Relaxed surfaces of Zr3As (P42/n)

Miller indices refer to the conventional cell with roughly a = 11.0 Å, c = 5.5 Å. A slab's termination, or an adsorbate's site, needn't be the most stable one. Unless it was free, the lattice is the bulk crystal's, which may come from another functional.

A (310) slab (24 As and 72 Zr atoms), relaxed in r2SCAN:
96
Lattice="5.4699 0 0 0 34.8549 0 0 0 25.8439" pbc="T T F"
Zr 0.171 12.386 7.777
Zr 5.299 29.813 7.777
As 2.942 12.463 8.222
As 2.528 29.891 8.222
Zr 1.032 8.32 8.441
Zr 4.438 25.748 8.441
Zr 4.216 14.87 8.455
Zr 1.253 32.297 8.455
Zr 4.02 9.912 8.833
Zr 1.449 27.34 8.833
As 5.22 4.003 9.062
As 0.25 21.431 9.062
Zr 4 6.528 9.17
Zr 1.47 23.956 9.17
Zr 2.548 3.329 9.314
Zr 2.922 20.756 9.314
Zr 2.569 0.115 9.75
As 0.179 16.885 9.661
Zr 2.9 17.543 9.75
As 5.291 34.313 9.661
Zr 1.524 14.431 9.818
Zr 3.946 31.858 9.818
Zr 1.403 11.028 10.054
Zr 4.067 28.455 10.054
Zr 1.309 5.812 10.513
Zr 4.161 23.239 10.513
As 2.557 8.432 10.659
Zr 4.302 12.563 10.696
As 2.913 25.86 10.659
Zr 1.168 29.991 10.696
Zr 0.13 1.927 10.866
Zr 5.34 19.355 10.866
Zr 5.312 8.494 11.343
Zr 0.158 25.922 11.343
As 2.911 2.025 11.694
Zr 4.308 15.321 11.725
As 2.559 19.453 11.694
Zr 1.162 32.748 11.725
Zr 4.169 4.626 11.76
Zr 1.301 22.054 11.76
Zr 1.41 16.84 12.345
Zr 4.06 34.267 12.345
Zr 2.903 10.264 12.736
As 0.204 10.996 12.651
Zr 1.52 13.447 12.652
Zr 2.567 27.691 12.736
As 5.266 28.424 12.651
Zr 3.95 30.874 12.652
Zr 2.903 7.164 13.108
Zr 2.567 24.591 13.108
Zr 1.52 3.981 13.192
As 0.204 6.431 13.193
Zr 3.95 21.408 13.192
As 5.266 23.859 13.193
Zr 1.41 0.588 13.499
Zr 4.06 18.015 13.499
Zr 4.308 2.107 14.119
Zr 4.169 12.801 14.084
Zr 1.162 19.534 14.119
Zr 1.301 30.229 14.084
As 2.911 15.402 14.15
As 2.559 32.83 14.15
Zr 5.312 8.933 14.5
Zr 0.158 26.36 14.5
Zr 0.13 15.5 14.978
Zr 5.34 32.927 14.978
Zr 4.302 4.864 15.147
Zr 1.168 22.292 15.147
As 2.557 8.995 15.185
As 2.913 26.423 15.185
Zr 1.309 11.616 15.331
Zr 4.161 29.043 15.331
Zr 1.403 6.4 15.79
Zr 4.067 23.827 15.79
Zr 1.524 2.997 16.026
Zr 3.946 20.424 16.026
Zr 2.569 17.312 16.094
Zr 2.9 34.74 16.094
As 0.179 0.542 16.183
As 5.291 17.969 16.183
Zr 2.548 14.099 16.53
Zr 2.922 31.526 16.53
Zr 4 10.899 16.674
Zr 1.47 28.327 16.674
As 5.22 13.424 16.782
As 0.25 30.852 16.782
Zr 4.02 7.515 17.011
Zr 1.449 24.943 17.011
Zr 4.216 2.558 17.389
Zr 1.032 9.107 17.403
Zr 1.253 19.985 17.389
Zr 4.438 26.535 17.403
As 2.942 4.964 17.622
As 2.528 22.392 17.622
Zr 0.171 5.042 18.067
Zr 5.299 22.469 18.067

A (121) slab (24 As and 72 Zr atoms), relaxed in r2SCAN:
96
Lattice="12.3047 0 0 4.8631 14.7484 0 0 0 26.0012" pbc="T T F"
As 2.782 0.557 7.518
As 13.754 5.761 7.796
Zr 7.451 1.65 7.887
Zr 10.029 14.025 7.892
Zr 5.053 14.645 8.192
Zr 8.659 7.608 8.349
Zr 1.764 3.04 8.427
Zr 11.111 5.261 8.367
Zr 7.536 12.515 8.486
Zr 10.272 10.954 8.649
As 15.487 12.699 8.776
Zr 4.756 2.175 8.966
As 9.361 3.202 9.003
Zr 3.816 5.139 8.99
Zr 12.54 12.637 9.147
Zr 14.702 7.932 9.231
Zr 7.166 4.933 9.406
Zr 9.492 0.317 9.63
Zr 5.794 7.771 9.603
As 12.732 9.883 9.566
Zr 5.124 10.968 9.675
As 6.631 0.281 10.02
Zr 11.813 2.311 10.163
Zr 10.951 7.841 10.185
Zr 2.383 0.384 10.26
Zr 8.266 9.955 10.535
Zr 13.186 5.398 10.577
As 8.206 7.194 10.92
Zr 9.656 13.054 10.88
As 5.214 3.867 11.133
Zr 14.599 11.385 11.093
Zr 16.826 13.78 11.088
Zr 7.676 2.522 11.224
Zr 9.852 4.949 11.191
As 6.99 12.402 11.222
As 3.878 9.078 11.353
Zr 2.551 3.178 11.531
Zr 3.914 6.327 11.772
Zr 11.283 10.781 11.816
Zr 13.473 8.397 11.983
Zr 4.995 1.108 12.156
Zr 12.74 13.911 12.199
As 0.693 1.227 12.476
Zr 7.076 5.375 12.65
Zr 6.263 8.452 12.624
Zr 10.1 1.15 12.74
As 11.681 6.448 12.696
Zr 4.996 11.27 12.871
Zr 9.594 8.264 13.13
Zr 11.931 3.635 13.262
As 15.213 13.086 13.305
Zr 8.326 11.081 13.377
Zr 7.513 14.159 13.352
As 9.033 3.558 13.525
Zr 4.732 3.677 13.845
Zr 14.154 5.623 13.802
Zr 13.42 11.136 14.018
Zr 3.306 8.752 14.186
Zr 10.676 13.206 14.229
Zr 7.175 1.607 14.47
As 10.711 10.455 14.648
Zr 2.051 2.263 14.777
As 7.599 7.131 14.779
Zr 17.042 14.584 14.81
As 4.512 0.918 14.868
Zr 10.068 5.753 14.913
Zr 12.295 8.148 14.908
Zr 4.933 6.479 15.121
As 6.383 12.339 15.081
Zr 13.708 14.135 15.424
Zr 6.323 9.579 15.467
Zr 7.343 4.401 15.741
Zr 10.218 2.474 15.839
Zr 15.943 11.693 15.816
As 3.095 4.504 15.981
Zr 9.465 8.566 16.326
Zr 12.539 4.468 16.371
As 14.162 9.65 16.435
Zr 8.795 11.762 16.398
Zr 7.424 14.6 16.596
Zr 12.192 11.601 16.77
Zr 14.354 6.896 16.854
As 12.67 1.583 16.998
Zr 4.97 2.61 17.035
Zr 10.773 14.394 17.011
As 11.407 6.834 17.225
Zr 4.317 8.579 17.352
Zr 7.053 7.019 17.515
Zr 7.962 1.745 17.574
Zr 15.783 14.273 17.634
Zr 5.931 11.925 17.652
Zr 9.536 4.888 17.809
Zr 2.275 3.135 18.114
Zr 4.56 5.508 18.109
As 13.14 13.773 18.205
As 6.944 4.228 18.483
